Relaxed structures from a DFT study of CO2 adsorbed on α-quartz SiO2(0001) with 9.7 geminal silanols per nm²

They can include metastable forms and reference structures, such as a clean host or a free molecule. Learned potentials proposed many of the starting structures, and made any amorphous part.

A slab (CH28O86Si35), relaxed in r2SCAN+rVV10 with the first 56 atoms held:
150
Lattice="12.8783 0 0 -6.4392 11.153 0 0 0 26" pbc="T T F"
O 4.898 0.035 5
H 0.004 0.703 5.009
O 0.299 1.628 5
H 8.283 2.296 5.009
O 8.578 3.221 5
H 3.683 3.89 5.009
O 3.978 4.815 5
H -0.916 5.483 5.009
O -0.621 6.408 5
H 7.363 7.076 5.009
O 7.658 8.001 5
H 2.764 8.669 5.009
O 3.058 9.595 5
H -1.836 10.263 5.009
H 6.634 0.006 5.192
H 2.035 1.599 5.192
H 10.314 3.192 5.192
H 5.714 4.786 5.192
H 1.115 6.379 5.192
H -3.485 7.972 5.192
H 4.794 9.565 5.192
O 7.541 0.274 5.441
O 2.942 1.867 5.441
O -1.658 3.46 5.441
O 6.621 5.053 5.441
O 2.022 6.647 5.441
O -2.578 8.24 5.441
O 5.701 9.833 5.441
Si 4.106 0.968 6.098
Si -0.493 2.562 6.098
Si 7.786 4.155 6.098
Si 3.187 5.748 6.098
Si -1.413 7.341 6.098
Si 6.866 8.935 6.098
Si 2.267 10.528 6.098
O 9.677 0.513 6.697
O 5.077 2.107 6.697
O 0.478 3.7 6.697
O 8.757 5.293 6.697
O 4.157 6.887 6.697
O -0.442 8.48 6.697
O -5.042 10.073 6.697
O -0.869 1.538 7.291
O 7.41 3.131 7.291
O 2.81 4.724 7.291
O -1.789 6.317 7.291
O 6.49 7.911 7.291
O 1.891 9.504 7.291
O -2.709 11.097 7.291
Si 10.744 0.739 7.89
Si 6.144 2.333 7.89
Si 1.545 3.926 7.89
Si -3.054 5.519 7.89
Si 5.224 7.113 7.89
Si 0.625 8.706 7.89
Si -3.974 10.299 7.89
O 6.617 0.913 8.486
O 2.023 2.506 8.481
O 10.296 4.099 8.484
O 5.696 5.693 8.485
O 1.096 7.286 8.486
O -3.502 8.879 8.485
O 4.776 10.472 8.486
O 10.067 1.574 9.096
O 5.466 3.168 9.095
O 0.867 4.759 9.096
O 9.145 6.354 9.095
O 4.547 7.947 9.096
O -0.055 9.54 9.094
O -4.651 11.135 9.095
Si 1.751 1.477 9.696
Si 10.028 3.069 9.7
Si 5.427 4.662 9.7
Si 0.827 6.254 9.7
Si -3.772 7.848 9.7
Si 4.506 9.441 9.7
Si -0.095 11.034 9.698
O 4.892 0.089 10.374
O 0.298 1.692 10.367
O 8.576 3.276 10.377
O 3.975 4.869 10.377
O -0.626 6.461 10.376
O 7.655 8.059 10.377
O 3.053 9.646 10.375
O 7.486 0.115 10.819
O 2.892 1.714 10.817
O -1.708 3.31 10.818
O 6.571 4.899 10.818
O 1.97 6.491 10.819
O -2.629 8.084 10.818
O 5.647 9.679 10.821
Si 4.188 1.032 11.485
Si -0.41 2.626 11.481
Si 7.868 4.219 11.485
Si 3.267 5.809 11.486
Si -1.332 7.402 11.486
Si 6.947 9 11.486
Si 2.343 10.583 11.485
O 9.851 0.524 11.991
O 5.261 2.124 11.987
O 0.655 3.717 12.001
O 8.938 5.314 11.99
O 4.336 6.906 11.989
O -0.262 8.498 11.989
O -4.865 10.097 11.993
O 3.739 0.204 12.797
O -0.863 1.779 12.779
O 7.418 3.392 12.799
O 2.817 4.982 12.8
O -1.781 6.576 12.8
O 6.496 8.171 12.799
O 1.896 9.757 12.799
Si 10.764 0.889 13.277
Si 6.169 2.484 13.283
Si 1.571 4.075 13.293
Si -3.031 5.671 13.285
Si 5.245 7.266 13.283
Si 0.645 8.853 13.286
Si -3.948 10.449 13.285
O 6.914 1.235 13.994
O 2.321 2.825 13.994
O -2.298 4.421 14.003
O 5.982 6.018 14
O 1.384 7.604 14
O -3.201 9.197 13.986
O 5.05 10.804 14.028
H 6.505 0.367 14.184
H 1.894 1.977 14.225
H 10.172 3.549 14.172
H 5.574 5.148 14.184
H 0.977 6.735 14.187
H -3.612 8.331 14.182
H 4.65 9.925 14.189
H 0.615 0.013 14.279
O 1.572 0.182 14.307
H 8.884 1.593 14.276
O 9.838 1.792 14.286
H 4.289 3.182 14.283
O 5.243 3.379 14.29
H -0.291 4.754 14.335
O 0.655 4.979 14.302
H 7.969 6.376 14.286
O 8.923 6.572 14.291
H 3.368 7.972 14.287
O 4.322 8.172 14.286
H -1.232 9.561 14.282
O -0.278 9.756 14.29
O -0.416 2.16 15.808
C 11.758 1.583 16.532
O 11.065 1.01 17.261

A slab (CH28O86Si35), relaxed in r2SCAN+rVV10 with the first 56 atoms held:
150
Lattice="12.8783 0 0 -6.4392 11.153 0 0 0 26" pbc="T T F"
O 4.898 0.035 5
H 0.004 0.703 5.009
O 0.299 1.628 5
H 8.283 2.296 5.009
O 8.578 3.221 5
H 3.683 3.89 5.009
O 3.978 4.815 5
H -0.916 5.483 5.009
O -0.621 6.408 5
H 7.363 7.076 5.009
O 7.658 8.001 5
H 2.764 8.669 5.009
O 3.058 9.595 5
H -1.836 10.263 5.009
H 6.634 0.006 5.192
H 2.035 1.599 5.192
H 10.314 3.192 5.192
H 5.714 4.786 5.192
H 1.115 6.379 5.192
H -3.485 7.972 5.192
H 4.794 9.565 5.192
O 7.541 0.274 5.441
O 2.942 1.867 5.441
O -1.658 3.46 5.441
O 6.621 5.053 5.441
O 2.022 6.647 5.441
O -2.578 8.24 5.441
O 5.701 9.833 5.441
Si 4.106 0.968 6.098
Si -0.493 2.562 6.098
Si 7.786 4.155 6.098
Si 3.187 5.748 6.098
Si -1.413 7.341 6.098
Si 6.866 8.935 6.098
Si 2.267 10.528 6.098
O 9.677 0.513 6.697
O 5.077 2.107 6.697
O 0.478 3.7 6.697
O 8.757 5.293 6.697
O 4.157 6.887 6.697
O -0.442 8.48 6.697
O -5.042 10.073 6.697
O -0.869 1.538 7.291
O 7.41 3.131 7.291
O 2.81 4.724 7.291
O -1.789 6.317 7.291
O 6.49 7.911 7.291
O 1.891 9.504 7.291
O -2.709 11.097 7.291
Si 10.744 0.739 7.89
Si 6.144 2.333 7.89
Si 1.545 3.926 7.89
Si -3.054 5.519 7.89
Si 5.224 7.113 7.89
Si 0.625 8.706 7.89
Si -3.974 10.299 7.89
O 6.617 0.914 8.485
O 2.017 2.506 8.485
O 10.295 4.098 8.486
O 5.696 5.693 8.486
O 1.096 7.286 8.486
O -3.502 8.879 8.485
O 4.784 10.473 8.48
O 10.066 1.572 9.097
O 5.464 3.169 9.095
O 0.867 4.761 9.096
O 9.144 6.353 9.094
O 4.547 7.948 9.096
O -0.052 9.542 9.096
O -4.652 11.134 9.095
Si 1.747 1.475 9.699
Si 10.025 3.067 9.7
Si 5.427 4.662 9.7
Si 0.827 6.255 9.7
Si -3.775 7.847 9.698
Si 4.511 9.444 9.696
Si -0.091 11.036 9.7
O 4.896 0.09 10.377
O 0.295 1.682 10.375
O 8.574 3.273 10.378
O 3.977 4.874 10.381
O -0.627 6.46 10.375
O 7.651 8.055 10.374
O 3.058 9.659 10.365
O 7.491 0.123 10.819
O 2.89 1.712 10.818
O -1.71 3.305 10.818
O 6.571 4.897 10.818
O 1.968 6.493 10.821
O -2.633 8.081 10.819
O 5.652 9.681 10.817
Si 4.188 1.032 11.485
Si -0.412 2.623 11.484
Si 7.867 4.215 11.487
Si 3.267 5.815 11.489
Si -1.337 7.398 11.485
Si 6.948 8.998 11.485
Si 2.35 10.59 11.482
O 9.855 0.528 12.002
O 5.257 2.128 11.989
O 0.658 3.719 11.986
O 8.938 5.309 11.99
O 4.331 6.914 11.997
O -0.27 8.494 11.99
O -4.857 10.091 11.987
O 3.739 0.205 12.799
O -0.861 1.796 12.798
O 7.416 3.389 12.801
O 2.815 4.986 12.801
O -1.783 6.571 12.799
O 6.498 8.171 12.798
O 1.897 9.742 12.778
Si 10.772 0.889 13.292
Si 6.164 2.487 13.285
Si 1.566 4.077 13.282
Si -3.033 5.667 13.286
Si 5.249 7.267 13.288
Si 0.648 8.851 13.277
Si -3.949 10.45 13.283
O 6.892 1.235 14.008
O 2.305 2.829 13.997
O -2.294 4.42 14.001
O 5.995 6.014 13.989
O 1.367 7.608 14.02
O -3.205 9.201 13.994
O 5.083 10.796 13.998
H 6.485 0.358 14.155
H 1.897 1.959 14.183
H 10.179 3.548 14.186
H 5.583 5.147 14.182
H 0.964 6.73 14.18
H -3.614 8.334 14.185
H 4.659 9.945 14.227
O 1.563 0.193 14.289
H 8.907 1.575 14.322
O 9.854 1.797 14.297
H 4.287 3.193 14.286
O 5.24 3.39 14.289
H -0.315 4.777 14.282
O 0.638 4.976 14.287
H 7.966 6.375 14.282
O 8.921 6.569 14.29
H 3.38 7.986 14.304
O 4.337 8.159 14.31
H -1.231 9.562 14.278
O -0.277 9.76 14.284
H -5.83 11.149 14.282
O 2.337 10.213 15.768
C 1.522 10 16.57
O 0.72 9.79 17.378

A slab (CH28O86Si35), relaxed in r2SCAN+rVV10 with the first 56 atoms held:
150
Lattice="12.8783 0 0 -6.4392 11.153 0 0 0 26" pbc="T T F"
O 4.898 0.035 5
H 0.004 0.703 5.009
O 0.299 1.628 5
H 8.283 2.296 5.009
O 8.578 3.221 5
H 3.683 3.89 5.009
O 3.978 4.815 5
H -0.916 5.483 5.009
O -0.621 6.408 5
H 7.363 7.076 5.009
O 7.658 8.001 5
H 2.764 8.669 5.009
O 3.058 9.595 5
H -1.836 10.263 5.009
H 6.634 0.006 5.192
H 2.035 1.599 5.192
H 10.314 3.192 5.192
H 5.714 4.786 5.192
H 1.115 6.379 5.192
H -3.485 7.972 5.192
H 4.794 9.565 5.192
O 7.541 0.274 5.441
O 2.942 1.867 5.441
O -1.658 3.46 5.441
O 6.621 5.053 5.441
O 2.022 6.647 5.441
O -2.578 8.24 5.441
O 5.701 9.833 5.441
Si 4.106 0.968 6.098
Si -0.493 2.562 6.098
Si 7.786 4.155 6.098
Si 3.187 5.748 6.098
Si -1.413 7.341 6.098
Si 6.866 8.935 6.098
Si 2.267 10.528 6.098
O 9.677 0.513 6.697
O 5.077 2.107 6.697
O 0.478 3.7 6.697
O 8.757 5.293 6.697
O 4.157 6.887 6.697
O -0.442 8.48 6.697
O -5.042 10.073 6.697
O -0.869 1.538 7.291
O 7.41 3.131 7.291
O 2.81 4.724 7.291
O -1.789 6.317 7.291
O 6.49 7.911 7.291
O 1.891 9.504 7.291
O -2.709 11.097 7.291
Si 10.744 0.739 7.89
Si 6.144 2.333 7.89
Si 1.545 3.926 7.89
Si -3.054 5.519 7.89
Si 5.224 7.113 7.89
Si 0.625 8.706 7.89
Si -3.974 10.299 7.89
O 6.617 0.913 8.486
O 2.024 2.506 8.48
O 10.296 4.099 8.484
O 5.696 5.693 8.485
O 1.096 7.286 8.486
O -3.502 8.879 8.485
O 4.776 10.472 8.486
O 10.067 1.574 9.096
O 5.466 3.168 9.095
O 0.867 4.759 9.097
O 9.145 6.354 9.095
O 4.547 7.947 9.096
O -0.055 9.541 9.094
O -4.652 11.135 9.095
Si 1.751 1.478 9.696
Si 10.027 3.069 9.699
Si 5.427 4.662 9.7
Si 0.827 6.254 9.7
Si -3.772 7.848 9.699
Si 4.506 9.441 9.7
Si -0.095 11.034 9.699
O 4.892 0.089 10.374
O 0.298 1.693 10.365
O 8.576 3.275 10.378
O 3.976 4.869 10.378
O -0.625 6.46 10.376
O 7.655 8.059 10.377
O 3.052 9.645 10.375
O 7.486 0.115 10.819
O 2.892 1.714 10.817
O -1.707 3.311 10.816
O 6.571 4.899 10.818
O 1.97 6.491 10.819
O -2.629 8.084 10.818
O 5.648 9.679 10.821
Si 4.188 1.032 11.485
Si -0.409 2.627 11.48
Si 7.869 4.218 11.486
Si 3.267 5.81 11.487
Si -1.332 7.402 11.486
Si 6.948 9 11.486
Si 2.343 10.583 11.485
O 9.853 0.524 11.99
O 5.261 2.125 11.987
O 0.656 3.718 12
O 8.938 5.313 11.991
O 4.335 6.907 11.991
O -0.261 8.497 11.988
O -4.865 10.098 11.993
O 3.739 0.204 12.798
O -0.862 1.78 12.777
O 7.418 3.392 12.8
O 2.817 4.982 12.8
O -1.781 6.576 12.8
O 6.497 8.171 12.799
O 1.897 9.757 12.8
Si 10.766 0.889 13.276
Si 6.168 2.484 13.283
Si 1.57 4.075 13.292
Si -3.031 5.671 13.286
Si 5.246 7.267 13.284
Si 0.645 8.853 13.285
Si -3.948 10.45 13.286
O 6.912 1.235 13.995
O 2.32 2.825 13.994
O -2.296 4.422 14.004
O 5.982 6.018 14
O 1.384 7.604 14
O -3.201 9.198 13.986
O 5.054 10.806 14.027
H 6.503 0.366 14.183
H 1.892 1.979 14.228
H 10.175 3.551 14.175
H 5.574 5.148 14.184
H 0.976 6.734 14.187
H -3.612 8.332 14.182
H 4.653 9.928 14.192
H 0.613 0.013 14.277
O 1.571 0.181 14.307
H 8.885 1.593 14.277
O 9.84 1.791 14.286
H 4.288 3.183 14.283
O 5.242 3.38 14.289
H -0.292 4.753 14.335
O 0.654 4.979 14.301
H 7.97 6.377 14.286
O 8.923 6.572 14.292
H 3.37 7.973 14.289
O 4.323 8.174 14.287
H -1.233 9.56 14.281
O -0.279 9.756 14.289
O -0.407 2.16 15.813
C 11.771 1.563 16.525
O 11.082 0.97 17.242
